Relaxed structures from a DFT study of interstitial H near the interface of amorphous Al2O3 on amorphous InGa3Zn2O8

They can include metastable forms and reference structures, such as a clean host or a free molecule. Learned potentials proposed many of the starting structures, and made any amorphous part.

A periodic cell (Al104Ga60HIn20O316Zn40, charge +1), relaxed in HSE06:
541
Lattice="11 11 0 -11 11 0 0 0 25.3497" pbc="T T T"
Ga -2.624 3.942 0.222
O 7.874 9.344 0.196
O -3.131 9.367 0.225
Ga -2.645 14.926 0.236
O 0.272 9.892 0.284
O 0.259 20.864 0.255
In 2.52 3.897 0.417
In 2.544 14.902 0.407
O -5.392 7.183 0.695
O 5.623 7.175 0.691
Zn -3.461 11.31 0.727
Zn 7.547 11.295 0.7
Zn -7.421 11.682 0.684
Zn 3.586 11.673 0.67
Ga -1.421 9.079 0.932
Ga 5.549 16.236 0.947
Ga -1.421 20.065 0.901
Ga 3.431 7.33 0.984
Ga -5.465 16.236 0.958
Ga 3.441 18.329 0.984
O 3.68 5.465 1.127
O -2.065 16.481 1.143
O 3.69 16.463 1.125
O -2.056 5.494 1.15
In -0.027 6.185 1.241
O 1.507 7.71 1.18
O -5.211 14.187 1.204
O 5.788 14.184 1.197
In -0.031 17.171 1.206
O 1.504 18.695 1.16
O -2.015 2.859 1.594
O -2.008 13.849 1.597
Zn -0.061 13.873 1.643
O 0.329 0.971 1.719
Zn -0.067 2.866 1.657
O -7.731 10.112 1.742
O 3.274 10.12 1.748
O 0.335 11.99 1.729
O -8.038 13.304 1.683
O 2.959 13.298 1.662
Zn -9.574 9.683 1.872
Zn 1.435 9.679 1.896
O -2.029 10.542 2.148
O 8.97 10.524 2.127
O 6.28 11.348 2.186
O -4.731 11.353 2.202
O 0.738 4.475 2.345
O -1.129 7.799 2.332
O 0.762 15.477 2.305
O -1.125 18.784 2.29
Ga -4.968 13.097 2.623
Ga 6.048 13.093 2.61
O 3.934 7.816 2.745
O -5.012 5.518 2.783
Zn -2.704 6.419 2.771
O -7.075 7.814 2.75
O -5.016 16.516 2.789
Zn -2.707 17.402 2.764
O -3.764 8.007 3.095
O 7.248 7.997 3.1
Ga -0.716 11.388 3.132
Ga 10.275 11.372 3.123
Zn -2.319 3.678 3.27
Ga -5.395 7.291 3.325
Ga 5.612 7.293 3.326
Zn -2.306 14.652 3.286
Ga 2.825 13.02 3.449
Ga -7.164 9.878 3.455
Ga 3.846 9.885 3.457
In -3.725 10.009 3.482
In 7.281 10.004 3.467
Ga -8.183 13.022 3.467
O 0.368 9.845 3.594
O 0.363 20.829 3.575
O 4.652 13.543 3.849
O 0.943 6.736 3.89
O -3.724 13.442 3.938
O 7.282 13.447 3.931
O -6.356 13.545 3.865
Zn -6.233 15.581 3.91
Zn 4.772 15.578 3.899
O 0.94 17.725 3.87
Ga -0.302 19.072 3.936
Ga -0.296 8.086 3.968
Ga 1.254 4.827 4.08
O -8.146 11.357 4.136
O 2.866 11.363 4.14
Ga 1.259 15.819 4.057
O -0.994 1.824 4.273
O -2.31 5.242 4.302
Zn 2.801 7.14 4.285
O -1.005 12.838 4.281
O -2.307 16.231 4.297
Zn 2.791 18.136 4.291
O -5.596 9.753 4.39
O 5.416 9.751 4.386
O 1.75 2.96 4.585
O 1.753 13.962 4.557
O 3.095 5.215 4.663
O 3.097 16.211 4.652
O 8.615 10.672 4.942
O -8.059 8.915 5.011
O 2.952 8.919 5.008
O -2.389 10.673 4.957
O -5.874 7.217 5.147
O 5.13 7.216 5.147
Zn -9.42 10.333 5.106
Zn 1.596 10.341 5.119
Ga -2.706 12.515 5.214
Ga 8.303 12.518 5.201
O -0.968 8.031 5.645
Ga -5.533 13.458 5.571
Ga 5.471 13.456 5.558
O -5.103 15.262 5.62
O 5.902 15.26 5.615
O -0.985 19.019 5.608
O 0.518 4.705 5.823
O 0.516 15.703 5.801
Zn -0.295 2.906 5.855
Zn -0.313 13.919 5.867
Ga -6.407 8.846 5.964
Ga 4.604 8.848 5.962
O -4.369 12.161 6.121
O 6.639 12.162 6.11
In -3.194 4.978 6.2
In -3.2 15.98 6.196
Zn 4.8 5.861 6.418
Zn 4.805 16.854 6.411
O -2.247 2.856 6.486
In 2.429 3.869 6.525
O -2.259 13.859 6.493
In 2.429 14.87 6.505
Zn -0.254 6.341 6.597
Zn -0.261 17.343 6.569
In -1.895 9.576 6.71
In 9.105 9.569 6.69
O 0.593 10.304 6.712
O -6.963 13.449 6.747
O 4.036 13.447 6.731
O 0.579 21.301 6.7
O -6.475 10.436 6.987
O 4.531 10.441 6.983
O -3.911 9.178 7.242
O 7.086 9.177 7.23
Ga -4.708 10.816 7.378
Ga 6.301 10.821 7.37
O 0.95 13.487 7.446
O 0.953 2.48 7.452
O -1.824 5.732 7.465
O 1.305 7.075 7.517
O -1.821 16.725 7.456
O 1.315 18.071 7.471
O 3.616 5.094 7.736
O -4.695 6.01 7.654
O 3.615 16.09 7.725
O -4.696 17.008 7.657
O -6.786 8.045 7.775
O 4.216 8.048 7.77
Ga 0.853 8.773 7.808
Zn -9.508 11.609 7.771
Zn 1.5 11.621 7.77
Ga 0.854 19.762 7.784
O -2.141 11.27 8.08
O 8.855 11.261 8.08
Ga 4.436 12.927 8.44
O -0.893 8.891 8.501
Ga -6.567 12.924 8.455
In -2.971 13.213 8.474
In 8.037 13.218 8.467
O -0.897 19.843 8.451
Zn 2.879 6.71 8.7
Ga -7.146 9.78 8.664
Ga 3.86 9.786 8.658
O -4.886 12.162 8.702
O 6.117 12.168 8.691
Zn 2.873 17.705 8.675
In -4.827 7.822 8.777
In 6.167 7.825 8.773
O -8.967 9.521 8.925
O 2.047 9.518 8.941
O -7.859 11.737 8.89
O 3.144 11.744 8.888
Ga -5.557 15.833 8.949
Ga 5.453 15.833 8.946
O -3.876 3.989 9.066
O -3.885 14.985 9.074
Ga 0.365 2.752 9.222
Zn -2.219 5.134 9.234
Ga 0.364 13.746 9.221
Zn -2.226 16.121 9.222
O -1.36 3.218 9.52
O -1.362 14.213 9.518
O -5.534 9.693 9.631
O 5.468 9.7 9.631
O 4.488 14.303 9.649
O 0.254 0.883 9.702
O 0.259 11.88 9.703
O -6.518 14.301 9.66
O 1.61 3.962 9.842
Ga -1.398 10.932 9.776
Ga 9.59 10.953 9.782
O 1.615 14.956 9.834
Ga -1.507 7.923 9.936
Ga -1.516 18.907 9.892
O -6.129 6.297 9.964
O 4.852 6.301 9.962
O -3.221 7.313 9.976
O -3.231 18.308 9.969
O -0.935 17.24 10.34
O -0.922 6.25 10.353
Zn -9.075 11.065 10.373
Zn 1.931 11.064 10.376
Zn -4.715 11.236 10.567
Zn 6.284 11.25 10.56
O -2.783 11.995 10.566
O 8.212 12.012 10.565
O 2.131 17.924 10.623
O 2.146 6.925 10.666
Ga 3.077 3.354 10.837
Ga 3.087 14.356 10.83
O -1.208 9.485 11.007
O -1.217 20.474 10.962
In 0.745 16.424 11.137
In 0.749 5.43 11.173
O -8.027 9.821 11.36
O 2.966 9.826 11.38
O -8.557 12.765 11.551
O 2.446 12.776 11.55
In -1.868 2.602 11.656
In -1.872 13.582 11.656
Zn -3.186 17.308 11.736
Zn -3.172 6.318 11.75
Ga 4.404 6.379 11.758
Ga 4.438 17.37 11.76
Ga 2.199 8.3 11.933
Ga 2.206 19.289 11.892
O -0.035 3.566 11.983
O 3.545 4.674 12.049
O -0.032 14.539 11.964
O 3.567 15.671 12.046
O -5.675 12.016 12.077
O 5.329 12.031 12.074
O -2.799 4.46 12.156
O -2.779 15.459 12.157
O -4.93 6.919 12.421
O 6.055 6.907 12.411
Zn -7.32 11.156 12.56
Zn 3.691 11.166 12.557
O -0.693 1.123 12.83
Ga 1.093 1.551 12.847
Ga 1.098 12.57 12.849
Ga -1.153 20.082 12.801
Ga -1.146 9.102 12.858
O -0.687 12.122 12.86
O 3.495 7.48 13.006
O -2.503 7.85 12.97
O 0.629 8.329 13.015
O 3.492 18.465 12.982
O -2.518 18.841 12.956
O 0.629 19.315 12.971
O 0.626 5.651 13.293
O 0.641 16.636 13.254
Ga -4.809 12.862 13.418
Ga 6.195 12.864 13.422
Ga 6.721 8.245 13.529
Ga -4.256 8.248 13.552
O -9.025 11.074 13.557
O 1.995 11.107 13.562
O -2.963 13.121 13.625
O 8.036 13.114 13.619
Al 0.061 4.058 13.699
O -5.002 14.672 13.674
O 6.001 14.671 13.704
Al 0.051 15.057 13.665
Al -3.169 4.094 13.844
Zn 4.128 4.156 13.779
O -4.428 10.041 13.799
O 6.561 10.035 13.792
Al -3.175 15.081 13.835
Zn 4.132 15.16 13.783
O 1.299 2.867 14.079
O 1.293 13.89 14.09
Al 0.73 18.042 14.242
Al 0.706 7.055 14.292
O -1.272 10.035 14.439
O 9.723 10.033 14.37
O -1.448 4.028 14.603
Ga -1.54 11.952 14.595
Ga 9.451 11.965 14.571
O -1.435 15.048 14.607
O -3.483 5.614 14.803
Al -7.243 7.502 14.82
Al 3.743 7.507 14.846
O -3.486 16.588 14.813
O 4.218 5.719 15.03
O 4.23 16.717 15.042
O -5.213 7.625 15.103
O 5.805 7.619 15.104
O -7.627 9.292 15.109
O 3.395 9.313 15.114
O -5.471 12.368 15.125
O 5.536 12.362 15.132
Al -8.983 10.474 15.192
Al 2.043 10.497 15.187
O 2.098 6.791 15.282
O -0.657 7.294 15.346
Al 6.497 10.843 15.326
Al -4.507 10.852 15.33
O 2.105 17.786 15.259
O -0.656 18.274 15.268
O 3.313 3.437 15.505
O 3.323 14.445 15.523
Al -5.094 5.803 15.641
Al -5.112 16.807 15.627
Al -2.206 17.494 15.719
Al -2.221 6.51 15.762
Al -1.025 19.992 15.823
O -0.437 1.907 15.884
Al 1.474 2.52 15.854
Al 2.57 5.13 15.893
Al -1.018 9.01 15.942
O -2.912 11.393 15.914
O 8.101 11.363 15.905
O -0.424 12.916 15.915
Al 1.499 13.547 15.858
Al 2.591 16.147 15.908
O 0.879 4.283 16.122
O -2.703 8.242 16.099
O 0.704 9.684 16.059
O -8.685 11.968 16.059
O 2.328 11.991 16.069
O -2.671 19.223 16.104
O 0.659 20.66 16.072
Al -6.19 13.702 16.172
Al 4.836 13.709 16.177
O 0.897 15.302 16.169
Al -1.113 3.574 16.397
Al -1.114 14.578 16.388
O -5.237 9.819 16.531
O 5.785 9.802 16.533
O -5.16 15.137 16.476
O 5.868 15.138 16.496
Al -4.377 8.231 16.746
Al 6.649 8.221 16.746
Al -6.901 9.363 16.744
Al 4.116 9.366 16.753
O -1.947 5.181 16.935
O -2.837 13.899 16.938
O -1.936 16.209 16.949
O -2.83 2.865 16.952
O -6.874 7.656 17.033
O 4.102 7.653 17.009
O -4.233 6.392 17.174
O -4.239 17.385 17.171
Al -3.64 15.438 17.334
Al -3.603 4.41 17.365
Al -2.943 12.237 17.474
Al 8.071 12.204 17.476
O 2.71 5.315 17.632
O -8.08 10.188 17.634
O 2.952 10.219 17.642
O -6.61 12.944 17.665
O 4.413 12.954 17.673
O 2.717 16.337 17.652
O 1.628 2.536 17.816
Al 1.202 9.638 17.791
O 1.647 13.556 17.835
Al 1.164 20.601 17.817
Al -8.245 12.021 17.931
Al 2.788 12.046 17.93
O -0.716 9.135 18.126
O -0.606 3.468 18.224
Al 1.255 4.351 18.24
Al 2.946 6.987 18.157
O 1.491 7.973 18.238
O -0.619 14.463 18.209
Al 1.269 15.369 18.233
Al 2.977 18.002 18.186
O -4.363 11.639 18.336
O 6.642 11.613 18.334
O 1.491 18.93 18.254
O -0.685 20.08 18.259
O 6.952 8.531 18.477
O -4.061 8.551 18.47
O -1.542 11.837 18.482
O 9.466 11.811 18.489
Al 0.033 12.808 18.507
Al 0.022 1.812 18.57
O 0.21 5.751 18.575
O -10.018 11.206 18.618
O 0.985 11.228 18.616
O 0.178 16.71 18.672
Al -3.652 6.845 18.929
Al -1.492 16.063 18.879
Al -1.435 5.07 18.955
Al -0.157 7.448 18.955
Al -3.666 17.83 18.956
Al -0.143 18.429 19.036
O -3.391 4.786 19.081
O -1.911 6.877 19.079
O -3.442 15.8 19.052
Al -5.774 12.56 19.21
Al 5.251 12.557 19.216
O -1.918 17.82 19.224
Al -1.444 10.27 19.347
Al -4.519 10.081 19.382
Al 6.479 10.063 19.399
Al 9.567 10.263 19.383
O 4.811 9.369 19.636
O -6.168 9.374 19.651
O -7.496 11.934 19.669
O 3.495 11.956 19.681
O 3.544 6.826 19.789
O 3.568 17.848 19.822
O 1.945 4.269 20.042
O -4.94 6.44 20.083
O 6.031 6.446 20.097
O -4.95 13.918 20.137
O 6.085 13.907 20.13
O 1.972 15.317 20.076
O -2.938 10.102 20.226
O 8.062 10.096 20.236
O 0.557 1.895 20.283
O 0.516 12.965 20.267
H -0.979 14.401 20.431
Al -9.919 11.157 20.502
Al 1.069 11.18 20.488
Al -4.815 15.706 20.518
Al 6.269 15.699 20.516
Al 4.986 7.848 20.633
Al -5.964 7.853 20.64
O -8.786 9.76 20.599
O 2.184 9.769 20.597
O -5.185 11.474 20.63
O 5.815 11.466 20.626
O -1.335 15.286 20.599
O -1.123 4.72 20.679
O 0.275 7.516 20.675
Al -7.106 10.484 20.69
Al 3.869 10.478 20.676
O 0.404 18.436 20.732
Al 3.006 5.5 20.797
O -0.476 10.362 20.785
Al 3.091 16.508 20.829
O -0.459 21.324 20.812
Al 1.39 3.064 21.227
Al 1.464 14.065 21.219
O 4.432 4.598 21.378
O 4.491 15.578 21.373
Al 0.135 5.842 21.529
Al 1.816 8.164 21.527
Al -4.362 12.832 21.492
Al 6.68 12.817 21.482
O -4.622 8.574 21.601
O 6.342 8.604 21.584
Al 1.911 19.2 21.556
Al 0.352 16.884 21.696
O 1.89 6.268 21.92
O 3.677 8.24 21.88
O -7.261 8.28 21.897
Al -3.286 9.57 21.884
Al 7.702 9.578 21.89
O -3.712 4.88 22.031
O -2.692 13.343 22.04
O 8.352 13.347 21.98
O -3.785 15.887 22.037
O 2.056 17.277 22.047
Al -2.024 4.223 22.149
Al -2.146 15.219 22.233
O -9.894 11.389 22.298
O 1.094 11.441 22.273
O -8.245 13.461 22.252
O 2.778 13.47 22.269
O 0.519 15.071 22.338
O 0.5 4 22.393
O 4.006 10.949 22.479
O -6.988 10.963 22.492
Al -0.282 10.184 22.592
O -1.197 17.022 22.551
Al -0.274 21.172 22.61
O -1.803 9.059 22.713
Al -6.801 14.395 22.662
Al 4.249 14.391 22.662
O -1.809 20.04 22.706
O -1.125 6.043 22.769
O 7.203 11.099 22.849
O 5.723 13.442 22.847
O -3.815 11.075 22.865
O -5.309 13.462 22.852
O 0.91 8.847 23.038
Al 2.573 11.827 23.046
O 0.927 19.819 23.031
Al -8.43 11.839 23.052
Al -4.335 5.772 23.437
O -5.909 6.389 23.396
O 5.043 6.408 23.419
Al -1.668 7.479 23.547
Al -6.688 7.909 23.493
Al 4.277 7.938 23.48
Al -5.544 10.806 23.54
Al 5.47 10.818 23.514
Al -2.512 12.288 23.478
Al 8.531 12.361 23.465
Al -4.4 16.771 23.451
Al -1.684 18.44 23.481
O -1.672 3.777 23.945
O -0.98 11.46 23.871
O 10.027 11.467 23.878
O -3.337 7.117 24.036
O -1.661 14.861 23.958
Al 0.108 14.934 24.044
O -3.345 18.089 24.002
Al 0.094 3.971 24.067
O -5.531 9.146 24.149
O 5.47 9.151 24.128
O -6.904 14.484 24.422
O 4.122 14.485 24.417
O 2.959 8.042 24.643
O 2.972 19.016 24.634
O -8.85 11.548 24.703
O 2.15 11.537 24.691
O -4.296 4.591 24.828
Al 1.125 8.396 24.781
Al -5.246 13.597 24.773
Al 5.777 13.584 24.772
O -4.317 15.579 24.823
Al 1.135 19.369 24.768
O -5.827 11.867 24.916
O 5.17 11.861 24.901
O -3.412 12.911 24.873
O 7.586 12.898 24.868
O -0.644 18.64 24.913
O 0.969 5.151 25.018
O -0.656 7.708 24.988
Al 6.657 8.183 25.036
O 0.554 13.567 25.03
O 0.978 16.133 24.967
O 0.564 2.591 25.064
Al -4.338 8.195 25.062
Al 0.436 0.747 25.212
Al 0.441 11.733 25.22
